Relaxed structures: amorphous B50N32C18 at 2.855 g/cm³

A learned potential made each cell by melting and quenching, and DFT then relaxed it at 0 K.

A cell of the glass, at a fixed density (50 B, 18 C and 32 N atoms), relaxed in r2SCAN+rVV10:
100
Lattice="8.8825 0 0 0 8.8825 0 0 0 8.8825" pbc="T T T"
B 2.459 8.419 0.086
B 3.418 5.61 0.174
C 2.353 6.851 0.193
C 1.036 0.179 0.334
B 4.561 0.775 0.43
B 1.173 4.111 0.415
B 0.609 1.646 0.545
N 2.688 4.341 0.485
B 7.146 0.615 0.616
N 7.94 1.936 0.744
B 5.326 7.115 0.815
N 3.875 2.104 0.886
C 7.667 8.124 0.926
B 5.55 4.419 1.055
N 4.643 5.776 1.14
B 1.112 6.809 1.196
C 0.267 8.16 1.267
C 7.288 5.539 1.373
C 6.834 6.966 1.368
B 5.006 2.922 1.458
N 4.764 8.448 1.494
B 2.576 3.964 1.945
B 7.338 2.74 1.999
N 0.903 3.83 1.979
N 5.968 2.154 2.14
B 6.303 8.246 2.138
B 2.989 2.393 2.211
C 7.02 4.449 2.206
N 1.725 1.619 2.317
N 0.848 6.19 2.445
B 0.684 2.491 2.546
B 4.37 5.523 2.604
B 3.645 8.339 2.593
N 0.483 8.511 2.789
B 1.969 0.296 2.937
B 0.739 4.89 2.867
N 3.226 4.773 2.972
N 8.274 2.107 3.07
B 6.005 1.465 3.35
B 0.889 7.228 3.405
C 6.621 0.077 3.466
B 8.234 0.55 3.472
N 3.636 2.414 3.609
C 6.724 4.848 3.636
C 5.407 5.694 3.8
N 3.976 7.765 3.84
B 3.822 3.832 3.93
N 0.468 4.745 4.315
B 5.293 7.187 4.268
N 2.28 0.46 4.489
B 7.914 5.268 4.515
B 3.388 1.439 4.594
N 6.254 2.247 4.625
B 7.89 2.289 4.562
B 6.075 3.722 4.633
N 1.571 6.966 4.637
C 4.747 4.631 4.784
C 6.412 8.182 4.787
B 2.808 7.864 4.903
C 8.604 0.767 5.039
B 0.18 3.425 4.999
B 1.51 5.608 5.048
B 1.227 1.135 5.43
B 7.778 8.298 5.476
B 5.519 1.358 5.633
N 4.116 1.309 5.822
C 1.274 2.811 5.788
N 7.832 5.809 5.824
C 5.512 4.342 5.98
N 2.309 5.08 6.111
C 6.382 0.188 6.188
B 7.68 1.133 6.224
B 8.429 7.067 6.293
N 3.459 7.36 6.271
B 2.39 3.635 6.365
B 6.765 5.066 6.436
B 3.357 5.943 6.581
N 1.61 0.849 6.888
B 3.201 1.332 7.059
N 8.034 2.02 7.24
B 0.705 2.235 7.231
N 3.385 2.951 7.34
B 4.764 3.853 7.337
N 0.432 7.355 7.356
B 4.067 7.969 7.401
B 6.086 8.694 7.644
N 4.189 5.36 7.659
B 5.523 5.998 7.726
B 0.941 8.694 7.69
C 6.734 5.052 7.934
N 5.356 7.434 8.032
N 3.587 0.264 8.181
B 1.094 6.391 8.19
B 7.034 2.354 8.352
C 6.016 3.734 8.446
N 5.987 0.938 8.603
N 1.273 2.696 8.64
N 0.413 5.22 8.672
B 2.916 2.967 8.766
B 7.873 5.29 8.863

A cell of the glass, at a fixed density (50 B, 18 C and 32 N atoms), relaxed in r2SCAN+rVV10:
100
Lattice="8.8825 0 0 0 8.8825 0 0 0 8.8825" pbc="T T T"
N 8.517 8.294 0.244
B 4.84 0.086 0.347
B 3.979 7.152 0.366
B 0.384 0.676 0.451
B 8.702 2.866 0.698
N 5.975 8.212 0.703
B 3.225 1.94 0.767
B 1.678 6.723 0.776
C 7.877 5.973 0.972
C 1.279 3.505 1.062
B 5.253 5.226 1.188
B 1.922 0.697 1.275
N 4.426 1.202 1.272
B 8.302 7.36 1.38
B 5.628 1.994 1.496
C 2.983 7.136 1.54
N 5.528 3.451 1.576
C 0.458 6.117 1.557
B 1.256 4.827 1.797
N 6.775 5.474 1.846
N 6.748 1.264 1.915
C 2.101 2.396 1.858
B 6.832 3.999 2.022
B 0.677 1.576 2.098
B 6.412 8.628 2.095
C 2.678 8.521 2.237
N 4.362 5.218 2.436
B 7.85 2.015 2.526
N 7.59 7.789 2.631
B 4.346 3.649 2.74
B 3.17 6.106 2.738
B 3.961 0.453 2.809
N 1.937 5.192 3.042
C 2.98 2.813 3.077
N 7.472 3.347 3.154
B 0.693 6.191 3.226
B 7.174 6.336 3.263
N 5.287 8.594 3.291
N 8.845 1.237 3.371
B 2.218 7.932 3.608
B 5.146 5.235 3.654
B 8.436 8.546 3.717
N 8.344 5.656 3.8
B 2.171 3.964 3.922
C 3.362 1.514 3.975
N 5.08 3.892 4.127
N 3.354 6.918 4.115
C 0.828 7.717 4.1
B 8.347 4.261 4.194
B 6.212 0.506 4.26
B 6.418 3.171 4.296
N 5.918 6.211 4.299
B 4.821 7.484 4.331
N 5.956 1.82 4.557
N 0.794 3.574 4.565
B 0.615 1.989 4.671
B 4.546 1.783 4.95
N 7.352 8.71 4.905
B 2.12 1.258 5.055
N 2.936 4.432 5.212
B 2.874 5.975 5.306
N 7.289 4.117 5.362
B 4.256 3.901 5.492
B 0.691 7.263 5.563
B 6.417 5.463 5.702
N 4.964 8.185 5.686
B 1.361 4.345 5.906
C 1.368 5.958 5.922
N 8.557 1.871 5.955
B 8.114 0.359 6.143
B 6.422 8.081 6.081
C 4.405 2.429 6.314
B 7.605 3.027 6.282
N 5.182 4.666 6.537
N 6.799 6.645 6.504
N 0.245 8.22 6.562
C 2.171 1.301 6.711
N 3.539 6.439 6.698
B 4.152 7.823 6.801
B 5.495 3.277 7.033
B 0.735 2.149 7.088
C 3.277 2.185 7.079
B 2.103 6.38 7.143
N 0.987 3.642 7.195
N 6.935 0.194 7.304
B 4.511 5.585 7.468
C 6.804 2.909 7.649
C 7.205 6.574 7.778
B 7.318 1.496 7.88
B 0.383 7.76 7.905
B 2.618 0.523 8.129
C 3.866 8.44 8.186
N 1.487 6.954 8.267
N 8.76 1.72 8.445
C 3.083 2.734 8.386
B 1.787 3.538 8.433
B 7.646 3.956 8.497
C 7.647 5.478 8.497
B 7.076 8.046 8.488
N 4.641 5.849 8.851

A cell of the glass, at a fixed density (50 B, 18 C and 32 N atoms), relaxed in r2SCAN+rVV10:
100
Lattice="8.8825 0 0 0 8.8825 0 0 0 8.8825" pbc="T T T"
N 2.654 8 0.031
B 2.744 3.003 0.139
N 1.983 5.596 0.259
N 4.948 8.727 0.259
B 7.592 4.703 0.448
N 3.169 1.579 0.488
B 0.309 2.123 0.482
B 3.482 5.462 0.469
B 4.592 1.227 0.572
N 1.313 3.264 0.64
B 5.151 3.636 0.675
N 3.758 3.989 0.691
N 7.248 0.256 0.896
N 1.042 0.84 0.886
N 5.634 2.239 0.86
B 6.986 1.724 1.231
C 0.469 7.227 1.182
B 3.115 7.706 1.447
B 0.015 8.747 1.478
N 3.676 6.399 1.623
B 8.089 6.48 1.603
B 1.456 6.09 1.66
B 2.349 1.175 1.843
C 7.934 4.921 2.002
C 8.203 2.234 2.063
B 0.908 3.153 2.063
N 6.882 7.042 2.112
B 6.585 8.419 2.068
C 2.974 8.768 2.578
C 0.324 4.41 2.697
B 4.487 6.067 2.713
N 2.016 2.37 2.814
N 5.457 5.027 2.843
B 8.61 0.82 2.902
B 7.881 3.527 2.911
B 6.771 5.77 2.916
N 5.678 0.267 2.972
B 3.136 3.348 3.049
C 1.4 5.375 3.074
B 4.42 8.477 3.055
B 5.492 3.792 3.5
N 4.396 2.896 3.558
C 2.56 4.604 3.683
N 4.617 7.153 3.707
B 2.049 8.407 3.823
N 0.938 0.466 4.01
N 7.684 0.845 4.146
N 6.837 3.492 4.119
B 0.954 6.313 4.236
B 6.259 0.46 4.323
B 1.638 1.831 4.33
B 8.327 6.978 4.435
N 7.115 6.04 4.511
B 4.244 1.997 4.651
B 8.574 8.671 4.73
B 3.626 6.747 4.774
C 2.21 7.26 4.832
B 5.691 6.873 4.886
C 2.478 4.447 5.048
N 2.973 1.561 5.128
B 8.1 1.916 5.06
N 0.46 2.683 5.089
B 7.451 4.576 5.057
C 0.145 4.117 5.223
N 5.483 1.574 5.309
C 1.161 5.033 5.424
N 6.114 8.198 5.403
B 6.626 2.586 5.49
N 4.576 6.206 5.641
B 1.363 6.533 5.961
B 5.336 0.381 6.312
B 2.94 0.672 6.335
N 8.353 8.877 6.315
B 3.09 3.778 6.38
N 6.839 3.769 6.472
B 7.04 8.117 6.618
N 4.046 8.833 6.837
N 4.407 4.137 6.88
B 4.394 5.63 6.882
B 7.748 1.225 6.994
B 0.696 8.519 6.953
C 1.677 0.771 7.194
B 1.126 2.231 7.181
C 0.727 7.005 7.286
N 6.453 0.581 7.37
N 2.159 3.331 7.449
B 5.739 4.09 7.364
B 7.984 3.64 7.47
C 7.072 6.801 7.532
C 8.351 6.241 7.616
C 8.53 2.263 7.841
C 8.632 4.871 8.138
N 4.407 6.368 8.146
B 4.013 8 8.141
B 5.903 6.048 8.269
B 1.188 4.453 8.586
B 6.287 0.091 8.702
B 2.12 0.536 8.721
B 1.484 6.992 8.723
C 6.141 4.603 8.852

A cell of the glass, at a fixed density (50 B, 18 C and 32 N atoms), relaxed in r2SCAN+rVV10:
100
Lattice="8.8825 0 0 0 8.8825 0 0 0 8.8825" pbc="T T T"
B 1.316 1.427 0.086
B 2.277 4.658 0.15
B 5.079 6.975 0.116
B 0.881 3.514 0.245
B 2.67 7.294 0.239
B 7.187 3.344 0.3
C 4.131 8.144 0.285
N 7.785 8.445 0.317
N 0.787 5.024 0.514
B 7.029 5.755 0.523
B 0.321 8.059 0.565
N 4.935 2.072 0.757
N 7.289 1.962 0.975
N 7.038 4.436 1.105
C 4.402 5.051 1.248
N 6.168 6.739 1.171
B 3.512 1.866 1.273
C 0.868 2.305 1.35
C 3.228 4.313 1.4
B 5.974 1.501 1.495
B 0.47 5.831 1.726
C 2.143 7.044 1.696
C 0.749 7.39 1.829
B 6.859 7.952 1.753
B 4.354 8.517 1.857
B 8.361 1.974 2.094
N 3.29 0.653 2.156
C 5.8 0.203 2.348
C 3.057 3.165 2.263
B 5.351 5.945 2.277
C 1.595 2.861 2.616
B 7.309 4.354 2.583
B 3.039 6.469 2.745
N 4.372 7.121 2.712
N 8.679 5.23 2.795
N 8.479 0.757 3.013
B 0.024 8.093 3.042
N 7.503 7.454 3.1
N 7.951 3.08 3.164
B 0.468 3.882 3.323
N 6.326 5.249 3.403
B 2.862 0.811 3.478
B 3.87 3.011 3.669
B 7.722 6.065 3.683
B 5.898 1.13 3.785
C 1.805 1.908 3.892
B 6.498 8.254 3.997
B 7.466 0.798 4.202
B 0.601 0.891 4.201
N 2.857 6.327 4.219
B 4.2 7.386 4.17
C 0.752 8.204 4.419
B 7.397 2.532 4.501
N 3.265 8.632 4.499
C 4.719 1.776 4.581
N 0.85 4.056 4.742
C 4.134 4.107 4.681
B 5.674 4.646 4.73
N 5.518 7.439 4.918
B 2.126 7.609 4.862
B 1.692 2.943 5.12
N 8.279 6.13 5.116
B 3.27 5.295 5.167
N 8.298 1.461 5.321
N 6.586 3.465 5.302
B 4.022 0.631 5.389
B 8.752 7.469 5.394
B 4.893 2.99 5.607
B 0.282 5.063 5.575
C 5.875 6.824 6.119
C 5.734 5.397 6.247
N 2.141 7.279 6.318
N 2.028 2.815 6.531
B 8.562 0.807 6.592
B 6.786 4.121 6.573
B 2.807 6.06 6.711
N 8.646 8.17 6.731
N 4.209 0.336 6.803
N 0.712 4.97 6.958
N 6.245 7.683 7.122
B 5.633 0.126 7.165
C 4.556 3.123 7.217
B 1.21 7.887 7.172
B 3.118 2.505 7.442
B 4.837 4.697 7.433
B 1.476 3.808 7.451
N 7.418 3.502 7.713
N 6.324 1.148 7.803
N 0.021 1.449 7.911
B 8.726 2.9 7.871
B 7.577 7.568 7.854
B 3.639 0.284 8.146
B 0.126 5.477 8.146
B 5.323 2.202 8.22
C 3.022 5.84 8.246
N 7.817 6.189 8.314
N 1.426 8.047 8.537
N 2.766 1.519 8.582
B 7.527 0.975 8.717
C 4.481 5.585 8.7

A cell of the glass, at a fixed density (50 B, 18 C and 32 N atoms), relaxed in r2SCAN+rVV10:
100
Lattice="8.8825 0 0 0 8.8825 0 0 0 8.8825" pbc="T T T"
N 0.687 3.982 0.192
B 3.739 4.322 0.313
N 4.748 5.55 0.48
B 7.103 6.678 0.458
B 3.94 0.458 0.621
B 7.628 1.657 0.686
N 8.434 7.337 0.691
C 2.438 7.367 0.843
N 7.38 3.166 1.026
B 5.842 2.865 1.081
C 3.797 7.829 1.119
N 0.17 1.019 1.186
C 6.312 0.945 1.278
B 1.437 3.679 1.394
C 1.841 6.173 1.356
N 2.886 3.929 1.614
C 3.544 1.351 1.737
B 8.557 8.492 1.684
B 5.217 5.726 1.871
C 6.728 6.064 1.875
B 0.293 6.517 1.864
B 3.602 2.782 2.35
B 5.281 1.378 2.449
N 5.145 2.984 2.402
B 7.937 3.805 2.353
C 7.971 5.537 2.431
B 6.83 0.028 2.454
B 0.438 1.765 2.492
N 0.63 3.257 2.54
B 2.715 5.312 2.46
B 4.203 7.589 2.73
N 0.519 7.827 2.741
N 4.178 5.815 2.881
B 3.146 0.944 3.156
C 5.635 8.006 3.29
B 8.336 8.635 3.493
B 5.745 3.381 3.63
N 7.135 3.627 3.605
C 5.944 0.568 3.707
N 0.082 1.155 3.688
B 1.633 7.87 3.651
C 3.077 8.379 3.68
N 3.11 2.291 3.766
N 1.917 5.027 3.786
B 7.216 5.06 3.762
B 1.141 3.852 3.876
B 4.646 5.402 4.323
B 6.476 7.228 4.309
N 4.807 3.788 4.693
C 6.209 5.811 4.705
N 7.722 7.95 4.678
B 2.258 6.04 4.809
B 8.733 1.981 4.857
B 3.655 2.85 4.959
N 0.522 3.256 5.032
C 1.4 7.37 5.12
B 6.725 0.351 5.169
B 2.659 8.267 5.154
N 3.622 5.976 5.287
B 8.795 7.293 5.718
N 7.814 1.378 5.823
B 5.593 3.87 5.991
C 6.459 5.152 6.028
B 0.494 4.073 6.251
N 5.887 8.529 6.26
N 3.054 0.125 6.392
C 3.263 2.649 6.493
C 0.189 5.691 6.467
N 5.809 2.606 6.642
B 4.15 6.085 6.591
B 2.372 1.442 6.727
B 7.164 2.275 6.945
N 5.205 5.131 6.937
B 4.556 8.765 6.907
B 7.643 5.087 7.029
B 8.448 0.724 7.115
B 2.389 3.753 7.112
N 8.31 8.065 7.077
B 6.75 7.933 7.222
N 8.136 3.472 7.302
B 4.688 2.345 7.547
N 3.933 7.212 7.515
B 2.727 8.032 7.478
C 1.039 1.53 7.571
B 0.71 3.095 7.742
C 0.676 6.076 7.714
N 7.351 1.238 8.125
N 2.774 4.651 8.104
N 4.676 0.804 8.155
B 0.274 7.471 8.234
B 5.617 4.807 8.366
N 7.153 5.26 8.497
N 6.155 7.612 8.559
B 6.092 0.412 8.728
B 1.538 5.279 8.732
C 1.768 8.175 8.662
N 4.954 3.354 8.803
B 1.145 0.722 8.881
B 8.007 4.044 8.862
B 4.632 7.034 8.867
